Relaxed structures: Fm-3m BaS(100) on I-42d CuGaS2(110)

6 cells of BaS(100) on 3 of CuGaS2(110), with [001] along [1-11]; the film is strained by +0.9% and −4.6% in the plane and +0.9% along its normal. The learned potential PET-MAD placed the film on the substrate, for up to three pairs of terminations. DFT then relaxed up to 6 Å on each side of the interface, with the rest of the substrate held and the rest of the film rigid, and the same atoms of each slab alone.

The interface (36 Ba, 36 Cu, 36 Ga and 108 S atoms), relaxed in r2SCAN+rVV10:
216
Lattice="6.4373 0 0 0.2435 18.2918 0 0 0 53.76" pbc="T T F"
S 3.248 2.337 6.915
S 1.183 8.434 6.915
S 5.556 14.531 6.915
S 5.389 5.406 7.24
S 3.324 11.504 7.24
S 1.26 17.601 7.24
Ga 2.929 0.373 7.76
Cu 5.068 3.237 7.769
Ga 0.864 6.47 7.76
Cu 3.003 9.334 7.769
Ga 5.237 12.568 7.76
Cu 0.939 15.431 7.769
Cu 2.353 2.87 8.937
Cu 0.289 8.968 8.937
Cu 4.661 15.065 8.937
S 0.088 2.283 9.147
S 2.195 5.25 9.115
Ga 4.312 6.092 9.112
S 4.461 8.38 9.147
S 6.568 11.347 9.115
Ga 2.247 12.189 9.112
S 2.397 14.477 9.147
S 4.503 17.445 9.115
Ga 6.62 18.287 9.112
S 3.263 2.287 10.981
Ga 5.424 3.061 10.991
S 5.42 5.346 10.998
Cu 1.143 6.093 10.976
S 1.199 8.384 10.981
Ga 3.359 9.158 10.991
S 3.355 11.443 10.998
Cu 5.516 12.19 10.976
S 5.572 14.482 10.981
Ga 1.295 15.255 10.991
S 1.29 17.541 10.998
Cu 3.451 18.287 10.976
Cu 0 0 12.867
S 6.467 2.285 12.869
Ga 2.186 3.049 12.867
S 2.218 5.337 12.866
Cu 4.373 6.097 12.867
S 4.402 8.382 12.869
Ga 0.122 9.146 12.867
S 0.153 11.434 12.866
Cu 2.308 12.194 12.867
S 2.337 14.48 12.869
Ga 4.495 15.243 12.867
S 4.526 17.531 12.866
Ga 3.219 0 14.743
S 3.25 2.288 14.745
Cu 5.405 3.049 14.743
S 5.434 5.334 14.741
Ga 1.154 6.097 14.743
S 1.185 8.385 14.745
Cu 3.34 9.146 14.743
S 3.37 11.431 14.741
Ga 5.527 12.194 14.743
S 5.558 14.482 14.745
Cu 1.276 15.243 14.743
S 1.305 17.528 14.741
Ga 0 0 16.619
S 0.031 2.288 16.617
Cu 2.186 3.049 16.619
S 2.216 5.334 16.621
Ga 4.373 6.097 16.619
S 4.404 8.385 16.617
Cu 0.122 9.146 16.619
S 6.588 11.431 16.621
Ga 2.308 12.194 16.619
S 2.34 14.482 16.617
Cu 4.495 15.243 16.619
S 4.524 17.528 16.621
Cu 3.219 0 18.495
S 3.248 2.285 18.493
Ga 5.405 3.049 18.495
S 5.436 5.337 18.496
Cu 1.154 6.097 18.495
S 1.183 8.382 18.493
Ga 3.34 9.146 18.495
S 3.372 11.434 18.496
Cu 5.527 12.194 18.495
S 5.556 14.48 18.493
Ga 1.276 15.243 18.495
S 1.307 17.531 18.496
Cu 0 0 20.37
S 6.467 2.285 20.372
Ga 2.186 3.049 20.37
S 2.218 5.337 20.369
Cu 4.373 6.097 20.37
S 4.402 8.382 20.372
Ga 0.122 9.146 20.37
S 0.153 11.434 20.369
Cu 2.308 12.194 20.37
S 2.337 14.48 20.372
Ga 4.495 15.243 20.37
S 4.526 17.531 20.369
Ga 3.219 0 22.246
S 3.25 2.288 22.248
Cu 5.405 3.049 22.246
S 5.434 5.334 22.244
Ga 1.154 6.097 22.246
S 1.185 8.385 22.248
Cu 3.34 9.146 22.246
S 3.37 11.431 22.244
Ga 5.527 12.194 22.246
S 5.558 14.482 22.248
Cu 1.276 15.243 22.246
S 1.305 17.528 22.244
S 0.091 2.264 24.087
S 2.269 5.282 24.073
Ga 4.405 6.069 24.12
S 4.402 8.373 24.066
Cu 6.527 9.18 24.117
S 0.152 11.469 24.139
Ga 2.309 12.263 24.083
S 2.288 14.524 24.144
S 4.534 17.506 24.105
Cu 2.268 2.982 24.215
Cu 4.498 15.199 24.224
Ga 0.263 18.266 24.163
S 5.555 5.287 25.935
S 1.209 8.244 25.87
Ga 3.267 9.149 25.894
Cu 3.427 18.274 25.939
Ga 5.542 2.98 26.011
Cu 1.29 5.957 25.981
S 3.358 11.435 25.962
Ga 1.099 15.289 25.984
S 3.375 2.284 26.094
S 1.264 17.545 26.075
Cu 5.596 12.088 26.153
S 5.415 14.427 26.216
Ga 6.192 9.524 26.949
Cu 4.08 6.255 27.247
Cu 1.854 12.301 27.35
S 4.392 8.421 27.724
S 0.293 2.27 27.814
S 2.145 14.469 27.842
S 4.517 17.622 27.819
Ga 2.444 3.23 27.979
S 2.177 5.45 27.96
S 6.492 11.327 28.147
Ga 4.218 15.448 28.072
Cu 6.231 0.172 28.59
S 3.276 2.94 30.15
S 4.167 15.127 30.44
Ba 3.805 12.034 30.614
Ba 0.091 3.142 30.744
Ba 0.792 15.162 30.684
Ba 3.745 18.232 30.707
Ba 3.403 6.167 30.76
Ba 0.33 9.166 30.81
S 0.567 18.268 30.796
S 0.116 6.123 31.024
S 3.489 9.13 31.051
S 0.641 12.235 31.113
S 3.76 18.264 33.93
S 0.245 3.008 33.969
S 3.488 6.016 34.02
Ba 0.281 6.101 34.044
S 3.747 12.2 33.981
Ba 3.822 15.187 34.001
S 0.614 15.251 33.957
Ba 0.537 18.262 33.965
Ba 3.464 3.025 34.074
S 0.367 9.129 34.055
Ba 3.594 9.129 34.06
Ba 0.518 12.167 34.071
Ba 0.326 3.022 37.234
S 3.544 3.022 37.234
S 0.366 6.071 37.234
Ba 3.585 6.071 37.234
Ba 0.407 9.12 37.234
S 3.625 9.12 37.234
S 0.447 12.168 37.234
Ba 3.666 12.168 37.234
Ba 0.488 15.217 37.234
S 3.707 15.217 37.234
S 0.528 18.265 37.234
Ba 3.747 18.265 37.234
S 0.326 3.022 40.458
Ba 3.544 3.022 40.458
Ba 0.366 6.071 40.458
S 3.585 6.071 40.458
S 0.407 9.12 40.458
Ba 3.625 9.12 40.458
Ba 0.447 12.168 40.458
S 3.666 12.168 40.458
S 0.488 15.217 40.458
Ba 3.707 15.217 40.458
Ba 0.528 18.265 40.458
S 3.747 18.265 40.458
Ba 0.332 3.025 43.685
S 3.544 3.027 43.695
S 0.366 6.076 43.695
Ba 3.591 6.073 43.685
Ba 0.413 9.122 43.685
S 3.625 9.125 43.695
S 0.447 12.173 43.695
Ba 3.672 12.171 43.685
Ba 0.494 15.219 43.685
S 3.706 15.222 43.695
S 0.528 18.27 43.695
Ba 3.753 18.268 43.685
S 0.331 3.023 46.84
S 3.591 6.071 46.84
S 0.413 9.12 46.84
S 3.672 12.169 46.84
S 0.494 15.217 46.84
S 3.753 18.266 46.84
Ba 3.549 3.021 46.86
Ba 0.371 6.069 46.86
Ba 3.63 9.118 46.86
Ba 0.452 12.166 46.86
Ba 3.712 15.215 46.86
Ba 0.533 18.264 46.86

The strained slab of Fm-3m BaS(100) alone (36 Ba and 36 S atoms), relaxed in r2SCAN+rVV10:
72
Lattice="6.4373 0 0 0.2435 18.2918 0 0 0 30.24" pbc="T T F"
Ba 0.326 3.018 7.107
S 3.546 3.02 7.128
S 0.368 6.069 7.128
Ba 3.586 6.067 7.107
Ba 0.408 9.115 7.107
S 3.627 9.117 7.128
S 0.449 12.166 7.128
Ba 3.667 12.164 7.107
Ba 0.489 15.213 7.107
S 3.708 15.214 7.128
S 0.53 18.263 7.128
Ba 3.748 18.261 7.107
S 0.321 3.023 10.271
Ba 3.541 3.021 10.281
Ba 0.363 6.07 10.281
S 3.58 6.071 10.271
S 0.402 9.12 10.271
Ba 3.622 9.118 10.281
Ba 0.444 12.167 10.281
S 3.661 12.169 10.271
S 0.483 15.217 10.271
Ba 3.703 15.216 10.281
Ba 0.525 18.264 10.281
S 3.743 18.266 10.271
Ba 0.321 3.02 13.507
S 3.54 3.02 13.507
S 0.362 6.069 13.507
Ba 3.58 6.069 13.507
Ba 0.402 9.117 13.507
S 3.621 9.117 13.507
S 0.443 12.166 13.507
Ba 3.662 12.166 13.507
Ba 0.483 15.215 13.507
S 3.702 15.215 13.507
S 0.524 18.263 13.507
Ba 3.743 18.263 13.507
S 0.321 3.02 16.731
Ba 3.54 3.02 16.731
Ba 0.362 6.069 16.731
S 3.58 6.069 16.731
S 0.402 9.117 16.731
Ba 3.621 9.117 16.731
Ba 0.443 12.166 16.731
S 3.662 12.166 16.731
S 0.483 15.215 16.731
Ba 3.702 15.215 16.731
Ba 0.524 18.263 16.731
S 3.743 18.263 16.731
Ba 0.327 3.023 19.958
S 3.539 3.025 19.968
S 0.361 6.074 19.968
Ba 3.586 6.071 19.958
Ba 0.408 9.12 19.958
S 3.62 9.123 19.968
S 0.442 12.171 19.968
Ba 3.668 12.168 19.958
Ba 0.49 15.217 19.958
S 3.702 15.22 19.968
S 0.524 18.268 19.968
Ba 3.749 18.266 19.958
S 0.327 3.021 23.113
Ba 3.545 3.018 23.133
Ba 0.367 6.067 23.133
S 3.586 6.069 23.113
S 0.408 9.118 23.113
Ba 3.626 9.116 23.133
Ba 0.448 12.164 23.133
S 3.667 12.166 23.113
S 0.489 15.215 23.113
Ba 3.707 15.213 23.133
Ba 0.529 18.262 23.133
S 3.748 18.264 23.113
